Relaxed surfaces of Cu3Ta7O19 (P63/m)

Miller indices refer to the conventional cell with roughly a = 6.3 Å, c = 20.4 Å. A slab's termination, or an adsorbate's site, needn't be the most stable one. Unless it was free, the lattice is the bulk crystal's, which may come from another functional.

A (0001) slab with H added as an adsorbate (12 Cu, 1 H, 76 O and 28 Ta atoms, net moment 1 μB), relaxed in r2SCAN with the first 33 atoms held:
117
Lattice="6.2292 0 0 0 10.7893 0 0 0 35.1127" pbc="T T F"
O 5.5 1.811 5.933
O 4.806 9.071 6.032
O 5.395 5.329 6.08
O 2.84 5.409 7.402
Ta 5.468 1.73 7.633
Ta 4.962 5.16 7.723
Ta 5.048 8.992 7.717
O 0.574 8.05 7.824
O 0.231 10.631 7.755
O 3.856 3.307 7.918
O 3.947 0.449 7.977
O 1.626 1.892 7.972
O 6.222 3.547 8.039
O 4.317 7.119 8.119
O 2.861 9.032 8.121
Ta 2.082 0.029 8.327
Ta 1.932 3.869 8.28
Ta 2.153 7.099 8.275
O 0.769 5.643 8.518
O 5.328 9.447 10.046
O 5.612 1.509 10.051
O 2.194 3.985 10.14
O 4.637 5.217 10.061
O 2.4 6.942 10.158
O 1.716 10.741 10.163
Cu 0.017 5.423 11.047
Cu 4.769 2.745 11.148
Cu 4.839 8.035 11.147
Ta 6.007 0.033 11.168
Cu 1.523 2.677 11.287
Cu 1.412 8.057 11.274
Cu 3.076 0.216 11.397
Ta 3.305 5.401 11.375
O 1.457 5.526 12.283
O 0.979 1.298 12.405
O 3.873 3.859 12.388
O 4.133 6.809 12.381
O 0.676 9.342 12.391
O 4.586 0.183 12.463
O 0.013 7.189 14.049
O 3.148 1.814 14.115
Ta 1.11 5.487 14.296
O 2.389 7.751 14.324
Ta 0.881 8.993 14.338
Ta 1.163 1.595 14.365
O 5.457 2.215 14.416
O 1.589 3.571 14.353
O 5.508 4.858 14.365
O 3.137 5.428 14.439
Ta 4.258 7.116 14.444
O 4.685 9.027 14.421
O 2.359 10.401 14.4
Ta 4.277 0.206 14.53
Ta 3.984 3.592 14.471
O 0.027 10.782 14.572
O 1.114 5.794 16.22
O 1.324 1.554 16.335
O 4.477 6.979 16.315
O 0.701 8.897 16.305
O 4.286 0.375 16.427
O 3.828 3.489 16.35
O 3.13 5.391 18.081
Ta 1.154 5.626 18.07
Ta 0.86 8.977 18.143
Ta 1.134 1.75 18.163
O 1.567 3.647 18.224
Ta 4.291 6.985 18.207
O 2.329 7.588 18.215
Ta 4.217 0.09 18.306
O 5.496 2.363 18.339
Ta 3.976 3.595 18.257
O 5.457 5.02 18.257
O 4.733 8.967 18.287
O 2.412 10.217 18.288
O 0.045 0.037 18.359
O 3.12 1.791 18.585
O 0.03 7.207 18.584
O 1.471 5.581 20.182
O 1.056 1.474 20.295
O 3.743 3.951 20.286
O 4.061 6.715 20.261
O 0.809 9.205 20.297
O 4.578 0.129 20.402
Ta 0.212 0.003 21.165
Cu 6.193 5.545 21.205
Cu 4.541 2.655 21.327
Cu 4.617 8.135 21.321
Ta 2.934 5.494 21.377
Cu 1.755 2.722 21.498
Cu 1.731 8.127 21.529
Cu 3.104 0.005 21.567
O 4.851 5.319 22.442
O 5.547 1.58 22.465
O 5.324 9.385 22.506
O 2.557 6.898 22.648
O 1.502 10.638 22.572
O 2.202 4.1 22.697
O 3.904 0.273 24.148
Ta 5.236 5.448 24.25
Ta 5.305 1.722 24.301
Ta 5.103 9.271 24.344
O 1.257 1.785 24.5
O 5.993 3.648 24.511
O 0.866 5.878 24.553
O 4.792 7.301 24.643
O 3.679 2.7 24.712
Ta 1.994 3.613 24.659
O 0.806 8.714 24.72
O 3.181 8.964 24.748
O 3.387 5.258 24.818
Ta 2.386 7.131 24.95
Ta 1.912 10.569 24.887
O 6.026 0.05 25.157
O 2.239 0.043 26.547
O 1.754 3.969 26.481
O 2.356 6.987 26.667
H 1.927 4.791 26.965

A (0001) slab (12 Cu, 76 O and 28 Ta atoms), relaxed in r2SCAN with the first 33 atoms held:
116
Lattice="6.2292 0 0 0 10.7893 0 0 0 35.1127" pbc="T T F"
O 5.5 1.811 5.933
O 4.806 9.071 6.032
O 5.395 5.329 6.08
O 2.84 5.409 7.402
Ta 5.468 1.73 7.633
Ta 4.962 5.16 7.723
Ta 5.048 8.992 7.717
O 0.574 8.05 7.824
O 0.231 10.631 7.755
O 3.856 3.307 7.918
O 3.947 0.449 7.977
O 1.626 1.892 7.972
O 6.222 3.547 8.039
O 4.317 7.119 8.119
O 2.861 9.032 8.121
Ta 2.082 0.029 8.327
Ta 1.932 3.869 8.28
Ta 2.153 7.099 8.275
O 0.769 5.643 8.518
O 5.328 9.447 10.046
O 5.612 1.509 10.051
O 2.194 3.985 10.14
O 4.637 5.217 10.061
O 2.4 6.942 10.158
O 1.716 10.741 10.163
Cu 0.017 5.423 11.047
Cu 4.769 2.745 11.148
Cu 4.839 8.035 11.147
Ta 6.007 0.033 11.168
Cu 1.523 2.677 11.287
Cu 1.412 8.057 11.274
Cu 3.076 0.216 11.397
Ta 3.305 5.401 11.375
O 1.453 5.528 12.288
O 0.97 1.297 12.401
O 3.862 3.858 12.376
O 4.127 6.813 12.378
O 0.675 9.341 12.388
O 4.588 0.177 12.457
O 0.011 7.182 14.043
O 3.152 1.817 14.053
O 1.597 3.567 14.346
Ta 1.102 5.482 14.297
O 2.391 7.768 14.326
Ta 0.879 8.993 14.335
Ta 1.169 1.591 14.362
O 5.448 2.198 14.419
O 5.514 4.832 14.351
O 3.135 5.433 14.414
O 4.683 9.036 14.396
O 2.349 10.42 14.389
Ta 4.276 0.231 14.534
Ta 3.975 3.591 14.483
Ta 4.252 7.138 14.464
O 0.022 10.782 14.576
O 1.125 5.791 16.21
O 1.36 1.561 16.31
O 3.797 3.473 16.33
O 4.475 6.955 16.302
O 0.679 8.867 16.281
O 4.242 0.398 16.401
O 3.137 5.387 18.035
Ta 1.138 1.745 18.149
Ta 1.163 5.628 18.075
Ta 0.86 8.986 18.128
O 0.021 0.039 18.198
O 1.57 3.641 18.216
O 5.463 5.027 18.225
O 2.332 7.593 18.189
Ta 4.217 0.086 18.312
O 5.507 2.375 18.287
Ta 3.994 3.599 18.276
Ta 4.284 6.985 18.251
O 4.711 8.962 18.263
O 2.399 10.227 18.258
O 3.126 1.787 18.57
O 0.037 7.212 18.558
O 1.013 1.416 20.236
O 3.791 3.948 20.225
O 1.473 5.573 20.154
O 4.078 6.697 20.209
O 0.749 9.251 20.234
O 4.567 0.128 20.323
Ta 0.19 0.002 21.236
Cu 6.189 5.588 21.209
Cu 4.539 2.668 21.336
Cu 4.591 8.093 21.325
Ta 2.891 5.427 21.443
Cu 1.714 2.645 21.464
Cu 1.68 8.156 21.462
Cu 3.129 10.787 21.559
O 4.829 5.344 22.444
O 5.515 1.545 22.452
O 5.304 9.381 22.473
O 2.208 4.054 22.564
O 2.501 6.905 22.562
O 1.522 10.603 22.551
O 3.882 0.248 24.099
Ta 5.267 1.705 24.334
Ta 5.197 5.423 24.281
Ta 5.048 9.263 24.334
O 1.204 1.726 24.488
O 5.976 3.637 24.489
O 0.833 5.842 24.63
O 4.744 7.286 24.636
O 3.112 8.942 24.595
O 0.743 8.703 24.695
O 3.688 2.657 24.782
Ta 1.932 3.598 24.892
O 3.347 5.237 24.854
Ta 1.85 10.558 24.893
Ta 2.353 7.124 24.983
O 5.957 0.016 25.206
O 2.27 10.734 26.538
O 1.691 3.675 26.578
O 2.379 7.192 26.683
